Relaxed crystal structures

VSi (R-3m), relaxed in r2SCAN:
{"group": "R-3m", "cell": {"a": 3.381, "c": 8.872}, "sites": [["V", "3a", 0, 0, 0], ["Si", "3b", 0, 0, 0.5]]}

VB (Fm-3m), relaxed in r2SCAN:
{"group": "Fm-3m", "cell": {"a": 4.269}, "sites": [["V", "4a", 0, 0, 0], ["B", "4b", 0.5, 0.5, 0.5]]}

Ti2V3C4 (C2/m), relaxed in LDA:
{"group": "C2/m", "cell": {"a": 9.651, "b": 2.914, "c": 7.162, "beta": 118.71}, "sites": [["Ti", "4i", 0.3972, 0, 0.6079], ["V", "2a", 0, 0, 0], ["V", "4i", 0.2112, 0, 0.8178], ["C", "4i", 0.2016, 0, 0.2975], ["C", "4i", 0.3975, 0, 0.0991]]}
